Relaxed structures from a DFT study of Sr on Hf's site in HfZrO4 (Pc)

They can include metastable forms and reference structures, such as a clean host or a free molecule. Learned potentials proposed many of the starting structures, and made any amorphous part.

A periodic cell (Hf23O96SrZr24), relaxed in HSE06:
144
Lattice="-5.2703 -10.0914 5.0721 -5.2277 5.0457 -10.1443 5.2845 -5.0457 -10.1443" pbc="T T T"
Zr -0.021 -1.124 -17.944
O -1.487 -4.971 -16.578
O -1.258 0.009 -16.409
O -1.008 -1.368 -16.024
Hf -2.43 -6.231 -15.216
Sr 0.048 -3.651 -15.206
Hf -2.811 -1.361 -14.885
O -3.871 -5.22 -13.951
O -1.318 -4.973 -13.86
O -1.272 0.184 -13.918
O -3.916 -0.068 -13.85
O -4.312 -2.649 -13.65
O -4.526 -7.923 -13.433
O -1.896 -7.282 -13.414
O -1.769 -2.302 -13.426
O 0.805 -2.797 -13.084
Zr -2.746 -8.909 -12.67
Zr -5.397 -6.266 -12.672
Zr -0.123 -6.214 -12.687
Zr -2.751 -3.961 -12.661
Zr 2.479 -3.865 -12.648
Zr -0.137 -1.14 -12.611
Zr -2.746 1.24 -12.643
O -4.02 -10.244 -11.445
O -1.366 -9.896 -11.416
O -4.013 -5.245 -11.402
O 1.239 -5.248 -11.354
O 3.879 -4.858 -11.39
O -1.372 -4.849 -11.362
O -4.012 -0.188 -11.392
O -1.396 0.198 -11.366
O -5.99 -7.346 -10.901
O -0.697 -7.235 -10.858
O -3.331 -2.852 -10.907
O -5.949 -2.221 -10.92
O -3.322 2.201 -10.855
O -3.325 -7.901 -10.838
O -0.689 -2.153 -10.784
O 1.985 -2.91 -10.709
Hf -2.399 -11.258 -10.157
Hf 0.2 -8.918 -10.162
Hf -5.061 1.167 -10.151
Hf -5.025 -8.937 -10.079
Hf -2.409 -6.231 -10.115
Hf 2.82 -6.224 -10.137
Hf -5.044 -3.866 -10.12
Hf 0.196 -3.864 -10.136
Hf -2.449 -1.174 -10.119
O -3.82 -10.285 -8.875
O -1.18 -9.88 -8.871
O -3.799 -5.222 -8.872
O -6.421 -4.882 -8.891
O -1.172 -4.863 -8.854
O 4.063 -4.815 -8.874
O -3.821 -0.156 -8.899
O -6.436 0.167 -8.913
O -1.18 0.178 -8.861
O 1.444 -5.242 -8.83
O -1.894 -12.276 -8.365
O 0.719 -7.916 -8.354
O 3.397 -7.236 -8.357
O -7.144 -2.209 -8.387
O -4.535 -7.926 -8.315
O -7.157 -7.195 -8.329
O -1.914 -7.215 -8.313
O -4.527 -2.864 -8.337
O 0.709 -2.897 -8.271
O -1.918 -2.171 -8.315
O -4.552 2.166 -8.334
Zr 2.479 -8.943 -7.683
Zr -0.158 -11.289 -7.632
Zr -2.757 -8.912 -7.591
Zr -5.377 -6.211 -7.603
Zr -0.132 -6.23 -7.595
Zr -8.012 -3.861 -7.62
Zr -2.764 -3.852 -7.575
Zr 2.407 -3.838 -7.599
Zr -5.378 -1.155 -7.569
Zr -0.161 -1.159 -7.588
Zr -2.764 1.177 -7.585
O 1.183 -10.301 -6.355
O -9.269 -5.227 -6.354
O -3.912 -0.276 -6.394
O -4.013 -10.27 -6.305
O -1.41 -9.913 -6.329
O -4.015 -5.237 -6.329
O 1.215 -5.244 -6.264
O -6.628 -4.858 -6.348
O -1.393 -4.865 -6.32
O -1.353 0.226 -6.32
O 1.975 -7.994 -5.858
O -3.261 2.328 -5.945
O -0.716 -12.269 -5.8
O -3.327 -7.908 -5.783
O -5.95 -7.244 -5.82
O -0.689 -7.25 -5.81
O -8.593 -2.867 -5.814
O 1.92 -2.888 -5.785
O -5.961 -2.194 -5.78
O -0.726 -2.159 -5.794
O -3.317 -2.889 -5.745
Hf 0.187 -13.938 -5.118
Hf 0.166 -8.969 -5.119
Hf -7.657 -6.221 -5.091
Hf -2.439 -6.225 -5.071
Hf -5.066 -3.866 -5.061
Hf 0.137 -3.82 -5.057
Hf -2.49 -1.124 -5.061
Hf -2.451 -11.275 -5.05
Hf -5.07 -8.912 -5.044
O -9.068 -5.222 -3.855
O -3.828 -10.286 -3.788
O -1.189 -9.898 -3.793
O -3.827 -5.252 -3.809
O -6.451 -4.876 -3.814
O -1.231 -4.855 -3.803
O -1.199 0.188 -3.807
O -3.813 -0.214 -3.723
O -4.523 -7.923 -3.258
O -1.873 -7.253 -3.279
O -7.141 -7.236 -3.317
O 0.713 -2.806 -3.276
O -1.944 -12.256 -3.225
O -4.565 -2.89 -3.242
O -1.918 -2.183 -3.246
Zr -2.774 -8.927 -2.52
Zr -5.402 -6.232 -2.539
Zr -0.198 -6.193 -2.512
Zr -2.798 -3.852 -2.544
Zr -0.169 -1.158 -2.531
O -4.022 -10.295 -1.256
O -1.397 -9.947 -1.251
O -4.024 -5.23 -1.275
O -1.405 -4.862 -1.271
O -3.331 -7.922 -0.732
O -5.917 -7.197 -0.705
O -3.338 -2.867 -0.708
O -0.708 -2.164 -0.696
Hf -2.461 -11.273 0.006
Hf -5.082 -8.916 0.004
Hf -2.453 -6.239 -0.006
O -3.852 -5.259 1.235
O -3.824 -10.257 1.25
O -4.559 -7.925 1.816

A periodic cell (Hf23O96SrZr24, charge -2), relaxed in HSE06:
144
Lattice="-5.2703 -10.0914 5.0721 -5.2277 5.0457 -10.1443 5.2845 -5.0457 -10.1443" pbc="T T T"
Zr -0.135 -1.166 -17.769
O -1.5 -5.011 -16.558
O -1.382 0.349 -16.487
O -0.791 -1.966 -16.084
Hf -2.436 -6.248 -15.191
Sr 0.142 -3.81 -15.177
Hf -2.415 -1.13 -15.245
O -3.851 -5.25 -13.951
O -1.19 0.195 -13.956
O -3.811 -0.171 -13.941
O -1.32 -4.998 -13.828
O -1.854 -2.212 -13.46
O -4.538 -7.917 -13.409
O -1.881 -7.316 -13.417
O -4.509 -2.873 -13.405
O 0.794 -2.845 -13.055
Zr -2.759 -8.932 -12.671
Zr -5.374 -6.222 -12.667
Zr -0.124 -6.233 -12.661
Zr -2.745 -3.891 -12.688
Zr -2.756 1.186 -12.682
Zr 2.498 -3.878 -12.637
Zr -0.144 -1.174 -12.641
O -4.022 -10.242 -11.417
O -1.368 -9.901 -11.408
O -3.991 -5.222 -11.4
O 1.243 -5.247 -11.353
O 3.893 -4.87 -11.401
O -1.369 -4.842 -11.353
O -4.005 -0.182 -11.42
O -1.389 0.192 -11.397
O -3.318 -7.892 -10.855
O -3.308 -2.852 -10.855
O -5.928 -2.181 -10.869
O -3.318 2.19 -10.879
O -5.914 -7.178 -10.819
O -0.693 -7.235 -10.84
O -0.689 -2.153 -10.798
O 2.004 -2.92 -10.695
Hf -5.067 -8.911 -10.152
Hf -2.412 -11.26 -10.149
Hf 0.209 -8.922 -10.145
Hf -2.422 -6.215 -10.125
Hf 2.817 -6.221 -10.144
Hf -5.042 -3.859 -10.132
Hf 0.199 -3.862 -10.131
Hf -2.438 -1.169 -10.124
Hf -5.057 1.177 -10.148
O -3.822 -10.287 -8.881
O -1.177 -9.892 -8.867
O -3.804 -5.223 -8.868
O 1.431 -5.242 -8.854
O -6.425 -4.865 -8.877
O -1.181 -4.86 -8.851
O 4.054 -4.85 -8.893
O -3.828 -0.163 -8.915
O -6.432 0.182 -8.893
O -1.179 0.174 -8.875
O 3.329 -7.239 -8.387
O -7.151 -2.208 -8.369
O -4.536 2.192 -8.361
O -1.898 -12.279 -8.348
O -4.54 -7.927 -8.32
O 0.701 -7.922 -8.336
O -7.168 -7.211 -8.33
O -1.921 -7.216 -8.313
O -4.535 -2.875 -8.315
O 0.685 -2.874 -8.29
O -1.93 -2.162 -8.306
Zr -0.15 -11.279 -7.605
Zr -2.774 -8.921 -7.605
Zr 2.48 -8.917 -7.6
Zr -5.391 -6.23 -7.609
Zr -0.138 -6.228 -7.602
Zr -8.014 -3.867 -7.609
Zr -2.767 -3.853 -7.577
Zr 2.47 -3.841 -7.622
Zr -5.39 -1.168 -7.578
Zr -0.144 -1.168 -7.589
Zr -2.773 1.178 -7.595
O -3.876 -0.335 -6.416
O -4.018 -10.283 -6.315
O 1.175 -10.27 -6.327
O -1.414 -9.911 -6.33
O -9.276 -5.241 -6.342
O -4.022 -5.248 -6.328
O 1.234 -5.219 -6.327
O -6.647 -4.87 -6.333
O -1.388 -4.865 -6.325
O -1.337 0.225 -6.323
O -3.198 2.288 -5.93
O -0.704 -12.28 -5.786
O -3.329 -7.913 -5.781
O 1.917 -7.906 -5.79
O -5.951 -7.245 -5.81
O -0.706 -7.231 -5.789
O -8.596 -2.874 -5.805
O 1.912 -2.837 -5.779
O -5.947 -2.209 -5.773
O -0.71 -2.177 -5.79
O -3.301 -2.918 -5.726
Hf 0.189 -13.973 -5.079
Hf -5.071 -8.919 -5.06
Hf 0.178 -8.918 -5.071
Hf -7.684 -6.232 -5.07
Hf -2.439 -6.223 -5.07
Hf -5.066 -3.878 -5.051
Hf 0.181 -3.855 -5.068
Hf -2.454 -1.152 -5.07
Hf -2.44 -11.268 -5.048
O -3.828 -10.278 -3.797
O -1.208 -9.899 -3.801
O -3.815 -5.252 -3.798
O -9.063 -5.214 -3.829
O -6.437 -4.897 -3.806
O -1.192 -4.872 -3.811
O -1.178 0.173 -3.808
O -3.759 -0.278 -3.689
O -4.536 -7.925 -3.26
O -7.133 -7.246 -3.307
O -1.913 -7.225 -3.264
O 0.713 -2.865 -3.268
O -1.893 -2.208 -3.254
O -1.927 -12.225 -3.209
O -4.562 -2.907 -3.231
Zr -2.772 -8.913 -2.53
Zr -5.396 -6.238 -2.528
Zr -0.142 -6.226 -2.54
Zr -2.778 -3.864 -2.537
Zr -0.156 -1.184 -2.536
O -4.013 -10.275 -1.26
O -1.389 -9.884 -1.258
O -4.019 -5.234 -1.258
O -1.4 -4.863 -1.27
O -3.323 -7.909 -0.723
O -5.899 -7.188 -0.689
O -3.35 -2.864 -0.723
O -0.722 -2.185 -0.728
Hf -2.444 -11.258 -0.001
Hf -5.074 -8.911 0.004
Hf -2.44 -6.221 0.003
O -3.823 -10.266 1.261
O -3.835 -5.237 1.269
O -4.559 -7.92 1.823

A periodic cell (Hf23O96SrZr24), relaxed in DD-r2SCAN (20.5% exact exchange):
144
Lattice="-5.2573 -10.0683 5.0593 -5.2122 5.0342 -10.1186 5.2723 -5.0342 -10.1186" pbc="T T T"
Zr -0.014 -1.127 -17.899
O -1.476 -4.959 -16.538
O -1.265 -0.04 -16.351
O -0.939 -1.399 -15.949
Hf -2.422 -6.211 -15.178
Sr 0.051 -3.639 -15.174
Hf -2.775 -1.331 -14.875
O -3.864 -5.214 -13.92
O -1.267 0.198 -13.888
O -1.319 -4.949 -13.832
O -3.899 -0.075 -13.824
O -4.311 -2.658 -13.603
O -4.515 -7.911 -13.394
O -1.895 -7.249 -13.37
O -1.776 -2.274 -13.384
O 0.789 -2.81 -13.032
Zr -0.12 -6.192 -12.659
Zr -2.734 -8.886 -12.641
Zr -5.378 -6.247 -12.644
Zr -2.744 -3.943 -12.635
Zr 2.479 -3.857 -12.617
Zr -0.133 -1.137 -12.581
Zr -2.736 1.237 -12.613
O -4.005 -10.211 -11.421
O -1.354 -9.868 -11.388
O -3.995 -5.234 -11.374
O 3.88 -4.841 -11.357
O -3.99 -0.189 -11.367
O 1.248 -5.239 -11.327
O -1.359 -4.83 -11.338
O -1.381 0.202 -11.34
O -5.974 -7.335 -10.872
O -3.317 -2.847 -10.865
O -5.928 -2.211 -10.883
O -3.311 -7.883 -10.798
O -0.688 -7.211 -10.819
O -3.308 2.193 -10.815
O 1.988 -2.905 -10.671
O -0.68 -2.14 -10.742
Hf -2.391 -11.226 -10.132
Hf -5.012 -8.917 -10.055
Hf 0.201 -8.896 -10.138
Hf -2.401 -6.209 -10.094
Hf 2.814 -6.205 -10.109
Hf -5.031 -3.858 -10.096
Hf 0.199 -3.855 -10.115
Hf -2.44 -1.168 -10.096
Hf -5.045 1.162 -10.129
O -3.815 -10.272 -8.856
O -1.182 -9.847 -8.852
O -3.794 -5.216 -8.854
O -6.409 -4.864 -8.872
O -3.818 -0.164 -8.882
O -6.425 0.176 -8.895
O 1.435 -5.232 -8.813
O -1.174 -4.84 -8.838
O 4.049 -4.79 -8.843
O -1.182 0.188 -8.844
O -7.129 -2.192 -8.36
O -1.897 -12.235 -8.334
O -4.529 -7.919 -8.289
O 0.71 -7.906 -8.324
O -7.143 -7.167 -8.301
O -1.917 -7.184 -8.285
O 3.381 -7.201 -8.317
O -4.522 -2.867 -8.306
O -1.919 -2.152 -8.284
O -4.547 2.147 -8.303
O 0.704 -2.898 -8.243
Zr 2.475 -8.921 -7.663
Zr -0.153 -11.258 -7.613
Zr -2.746 -8.891 -7.574
Zr -5.359 -6.194 -7.585
Zr -0.133 -6.212 -7.579
Zr -7.987 -3.852 -7.602
Zr -2.754 -3.843 -7.559
Zr 2.405 -3.828 -7.582
Zr -5.363 -1.15 -7.553
Zr -0.157 -1.153 -7.572
Zr -2.754 1.174 -7.57
O -3.893 -0.276 -6.379
O 1.189 -10.272 -6.339
O -3.993 -10.248 -6.291
O -1.397 -9.886 -6.315
O -9.233 -5.217 -6.338
O -3.995 -5.226 -6.314
O 1.214 -5.232 -6.253
O -6.6 -4.841 -6.333
O -1.382 -4.848 -6.305
O -1.339 0.232 -6.305
O -3.243 2.325 -5.924
O -0.707 -12.234 -5.773
O 1.981 -7.968 -5.832
O -3.315 -7.891 -5.759
O -5.929 -7.222 -5.796
O -0.685 -7.227 -5.787
O -8.566 -2.861 -5.79
O 1.923 -2.889 -5.757
O -5.941 -2.184 -5.754
O -0.716 -2.148 -5.767
O -3.301 -2.884 -5.717
Hf 0.189 -13.906 -5.104
Hf 0.168 -8.943 -5.105
Hf -7.635 -6.201 -5.081
Hf -2.433 -6.206 -5.06
Hf -2.443 -11.245 -5.04
Hf -5.055 -8.892 -5.034
Hf -5.051 -3.856 -5.048
Hf 0.137 -3.812 -5.045
Hf -2.481 -1.118 -5.048
O -9.048 -5.215 -3.851
O -3.824 -10.266 -3.783
O -1.191 -9.865 -3.788
O -3.821 -5.244 -3.802
O -6.439 -4.854 -3.808
O -1.229 -4.838 -3.797
O -1.2 0.196 -3.799
O -3.807 -0.217 -3.721
O -7.13 -7.206 -3.3
O -1.879 -7.224 -3.263
O 0.703 -2.81 -3.255
O -1.946 -12.213 -3.209
O -4.52 -7.913 -3.24
O -4.559 -2.891 -3.223
O -1.917 -2.165 -3.225
Zr -2.764 -8.905 -2.515
Zr -5.386 -6.214 -2.533
Zr -0.191 -6.182 -2.51
Zr -2.787 -3.843 -2.538
Zr -0.164 -1.151 -2.524
O -4.002 -10.275 -1.254
O -4.005 -5.219 -1.271
O -1.392 -4.844 -1.269
O -1.385 -9.921 -1.248
O -3.319 -7.906 -0.718
O -5.895 -7.173 -0.689
O -3.322 -2.863 -0.69
O -0.699 -2.15 -0.674
Hf -2.454 -11.245 0.004
Hf -5.068 -8.895 0.004
Hf -2.447 -6.219 -0.009
O -3.821 -10.241 1.244
O -3.849 -5.252 1.23
O -4.555 -7.916 1.822

A periodic cell (Hf23O96SrZr24, charge -2), relaxed in DD-r2SCAN (20.5% exact exchange):
144
Lattice="-5.2573 -10.0683 5.0593 -5.2122 5.0342 -10.1186 5.2723 -5.0342 -10.1186" pbc="T T T"
Zr -0.132 -1.16 -17.727
O -1.49 -4.997 -16.518
O -1.368 0.355 -16.452
O -0.778 -1.949 -16.03
Hf -2.43 -6.231 -15.156
Hf -2.408 -1.124 -15.21
Sr 0.143 -3.802 -15.143
O -3.847 -5.245 -13.92
O -3.808 -0.178 -13.912
O -1.195 0.204 -13.927
O -1.322 -4.98 -13.801
O -4.533 -7.911 -13.366
O -1.884 -7.287 -13.373
O -4.505 -2.877 -13.364
O -1.856 -2.196 -13.42
O 0.776 -2.859 -13.002
Zr -2.737 -3.882 -12.659
Zr -2.747 1.182 -12.653
Zr -2.749 -8.913 -12.642
Zr -5.358 -6.207 -12.637
Zr -0.122 -6.217 -12.634
Zr 2.495 -3.873 -12.608
Zr -0.142 -1.171 -12.613
O -4 -10.222 -11.389
O -1.355 -9.875 -11.381
O -3.972 -5.214 -11.373
O 3.892 -4.856 -11.375
O -3.985 -0.186 -11.393
O -1.375 0.195 -11.372
O 1.25 -5.239 -11.327
O -1.357 -4.828 -11.33
O -3.305 -7.878 -10.816
O -5.893 -7.157 -10.778
O -0.687 -7.214 -10.801
O -3.296 -2.85 -10.817
O -5.909 -2.172 -10.831
O -0.683 -2.142 -10.757
O -3.305 2.18 -10.84
O 2.005 -2.919 -10.654
Hf -2.407 -11.231 -10.126
Hf -5.053 -8.893 -10.128
Hf 0.208 -8.904 -10.122
Hf -2.416 -6.199 -10.103
Hf 2.81 -6.205 -10.121
Hf -5.03 -3.853 -10.109
Hf 0.199 -3.854 -10.112
Hf -2.433 -1.164 -10.101
Hf -5.044 1.172 -10.124
O -3.822 -10.274 -8.863
O -3.801 -5.218 -8.852
O -6.416 -4.847 -8.86
O 4.036 -4.831 -8.878
O -3.828 -0.172 -8.897
O -6.426 0.19 -8.876
O -1.184 0.182 -8.858
O -1.183 -9.862 -8.85
O 1.419 -5.237 -8.839
O -1.186 -4.84 -8.836
O 3.311 -7.209 -8.354
O -1.905 -12.239 -8.317
O -4.537 -7.921 -8.29
O 0.691 -7.915 -8.306
O -7.158 -7.183 -8.299
O -1.925 -7.188 -8.284
O -4.532 -2.88 -8.286
O 0.673 -2.879 -8.262
O -7.14 -2.192 -8.342
O -1.933 -2.145 -8.276
O -4.534 2.175 -8.329
Zr -0.149 -11.252 -7.589
Zr -2.766 -8.902 -7.588
Zr 2.473 -8.898 -7.585
Zr -5.376 -6.214 -7.593
Zr -0.137 -6.212 -7.587
Zr -7.992 -3.859 -7.592
Zr -2.758 -3.846 -7.561
Zr 2.464 -3.833 -7.609
Zr -5.376 -1.165 -7.563
Zr -0.144 -1.164 -7.574
Zr -2.766 1.174 -7.579
O -3.859 -0.338 -6.402
O -3.999 -10.265 -6.301
O 1.179 -10.25 -6.313
O -1.402 -9.884 -6.316
O -9.242 -5.233 -6.328
O -4.003 -5.24 -6.315
O 1.238 -5.21 -6.316
O -6.62 -4.855 -6.319
O -1.376 -4.85 -6.312
O -1.326 0.228 -6.311
O -3.182 2.277 -5.904
O -0.699 -12.248 -5.76
O -3.317 -7.9 -5.756
O 1.917 -7.892 -5.765
O -5.932 -7.224 -5.785
O -0.7 -7.211 -5.764
O -8.57 -2.872 -5.78
O 1.911 -2.835 -5.754
O -0.704 -2.168 -5.765
O -3.289 -2.916 -5.7
O -5.929 -2.2 -5.748
Hf 0.188 -13.942 -5.069
Hf -5.059 -8.901 -5.051
Hf 0.177 -8.9 -5.061
Hf -7.665 -6.215 -5.06
Hf -2.434 -6.206 -5.061
Hf 0.18 -3.849 -5.059
Hf -2.447 -1.149 -5.059
Hf -2.434 -11.24 -5.038
Hf -5.054 -3.871 -5.042
O -3.827 -10.261 -3.793
O -1.212 -9.87 -3.798
O -9.048 -5.21 -3.824
O -3.814 -5.248 -3.794
O -6.429 -4.877 -3.802
O -1.198 -4.854 -3.807
O -1.183 0.18 -3.803
O -3.756 -0.284 -3.687
O -7.124 -7.217 -3.29
O 0.703 -2.87 -3.252
O -1.931 -12.185 -3.191
O -4.535 -7.918 -3.244
O -1.918 -7.197 -3.247
O -4.558 -2.911 -3.214
O -1.895 -2.192 -3.237
Zr -2.765 -8.894 -2.526
Zr -5.382 -6.222 -2.524
Zr -0.143 -6.21 -2.537
Zr -2.771 -3.858 -2.535
Zr -0.154 -1.18 -2.532
O -3.996 -10.255 -1.259
O -1.379 -9.858 -1.257
O -4.001 -5.226 -1.257
O -1.388 -4.848 -1.27
O -3.312 -7.895 -0.71
O -5.88 -7.165 -0.674
O -3.338 -2.863 -0.709
O -0.717 -2.175 -0.714
Hf -2.44 -11.231 -0.004
Hf -5.063 -8.892 0.001
Hf -2.437 -6.204 0
O -3.823 -10.25 1.253
O -3.835 -5.233 1.26
O -4.557 -7.914 1.828

A periodic cell (Hf23O96SrZr24), relaxed in r2SCAN:
144
Lattice="-5.2808 -10.1022 5.078 -5.2348 5.0511 -10.1561 5.2962 -5.0511 -10.1561" pbc="T T T"
Zr -0.016 -1.127 -17.967
O -1.484 -4.976 -16.597
O -1.27 -0.027 -16.409
O -0.945 -1.415 -16.006
Hf -2.432 -6.233 -15.237
Sr 0.056 -3.652 -15.235
Hf -2.786 -1.339 -14.93
O -3.877 -5.237 -13.973
O -1.32 -4.963 -13.884
O -3.911 -0.076 -13.874
O -1.266 0.203 -13.938
O -4.336 -2.672 -13.653
O -4.538 -7.941 -13.444
O -1.908 -7.271 -13.419
O -1.789 -2.279 -13.43
O 0.79 -2.82 -13.08
Zr -2.745 -8.919 -12.691
Zr -5.401 -6.27 -12.695
Zr -0.12 -6.213 -12.708
Zr -2.758 -3.96 -12.683
Zr 2.491 -3.869 -12.667
Zr -2.746 1.242 -12.661
Zr -0.133 -1.137 -12.629
O -4.022 -10.249 -11.46
O -1.36 -9.9 -11.427
O -4.016 -5.253 -11.413
O 1.251 -5.257 -11.368
O 3.895 -4.857 -11.397
O -1.367 -4.846 -11.377
O -4.011 -0.191 -11.406
O -1.39 0.203 -11.378
O -6.001 -7.364 -10.911
O -0.69 -7.237 -10.856
O -3.33 -2.856 -10.901
O -5.954 -2.222 -10.922
O -3.322 2.203 -10.851
O -3.325 -7.907 -10.836
O -0.683 -2.15 -10.778
O 1.995 -2.911 -10.709
Hf -2.399 -11.264 -10.171
Hf 0.205 -8.926 -10.178
Hf 0.201 -3.869 -10.156
Hf -5.066 1.166 -10.168
Hf -5.03 -8.948 -10.095
Hf -2.409 -6.231 -10.134
Hf 2.828 -6.225 -10.15
Hf -5.051 -3.871 -10.136
Hf -2.449 -1.172 -10.136
O -3.826 -10.308 -8.888
O -1.181 -9.877 -8.885
O -3.805 -5.236 -8.887
O -6.432 -4.878 -8.906
O -1.174 -4.853 -8.87
O 4.068 -4.801 -8.878
O -3.829 -0.166 -8.915
O -6.447 0.179 -8.928
O -1.182 0.192 -8.876
O 1.445 -5.254 -8.847
O -1.909 -12.274 -8.365
O 0.71 -7.935 -8.355
O 3.391 -7.222 -8.351
O -7.165 -2.198 -8.391
O -4.552 -7.947 -8.319
O -7.179 -7.187 -8.332
O -1.929 -7.206 -8.317
O -4.546 -2.879 -8.336
O 0.704 -2.909 -8.275
O -1.931 -2.156 -8.314
O -4.573 2.151 -8.329
Zr 2.488 -8.95 -7.695
Zr -0.153 -11.296 -7.645
Zr -2.756 -8.921 -7.605
Zr -5.38 -6.214 -7.616
Zr -0.131 -6.233 -7.61
Zr -8.021 -3.865 -7.633
Zr -2.765 -3.856 -7.589
Zr 2.415 -3.84 -7.613
Zr -5.384 -1.153 -7.583
Zr -0.156 -1.155 -7.603
Zr -2.763 1.178 -7.602
O 1.192 -10.309 -6.36
O -9.277 -5.236 -6.359
O -6.631 -4.855 -6.354
O -3.911 -0.28 -6.4
O -4.013 -10.283 -6.309
O -1.406 -9.919 -6.335
O 1.216 -5.25 -6.274
O -4.016 -5.244 -6.334
O -1.391 -4.864 -6.325
O -1.347 0.233 -6.327
O 1.988 -7.994 -5.854
O -3.251 2.331 -5.942
O -0.711 -12.278 -5.792
O -3.329 -7.914 -5.778
O -0.689 -7.255 -5.807
O -5.956 -7.249 -5.815
O -8.603 -2.869 -5.809
O 1.932 -2.896 -5.777
O -5.966 -2.192 -5.771
O -0.719 -2.159 -5.787
O -3.315 -2.892 -5.735
Hf 0.191 -13.953 -5.125
Hf -2.453 -11.283 -5.06
Hf 0.169 -8.974 -5.127
Hf -5.075 -8.921 -5.055
Hf -7.667 -6.222 -5.102
Hf -2.442 -6.227 -5.081
Hf -5.071 -3.868 -5.07
Hf 0.139 -3.826 -5.067
Hf -2.489 -1.122 -5.071
O -9.084 -5.235 -3.866
O -3.836 -10.303 -3.796
O -1.191 -9.894 -3.801
O -3.834 -5.264 -3.816
O -6.463 -4.868 -3.823
O -1.23 -4.851 -3.811
O -1.202 0.2 -3.814
O -3.82 -0.218 -3.738
O -4.544 -7.943 -3.252
O -7.165 -7.228 -3.313
O -1.892 -7.244 -3.275
O 0.702 -2.822 -3.268
O -1.958 -12.251 -3.221
O -4.583 -2.903 -3.235
O -1.931 -2.169 -3.236
Zr -2.775 -8.935 -2.526
Zr -5.408 -6.235 -2.545
Zr -0.191 -6.203 -2.522
Zr -2.798 -3.855 -2.55
Zr -0.164 -1.154 -2.537
O -4.023 -10.31 -1.255
O -4.025 -5.237 -1.273
O -1.401 -4.859 -1.27
O -1.394 -9.955 -1.249
O -3.333 -7.93 -0.719
O -5.92 -7.199 -0.689
O -3.338 -2.87 -0.691
O -0.702 -2.159 -0.675
Hf -2.465 -11.282 0.002
Hf -5.089 -8.925 0.001
Hf -2.456 -6.24 -0.012
O -3.834 -10.277 1.248
O -3.861 -5.273 1.234
O -4.58 -7.946 1.828
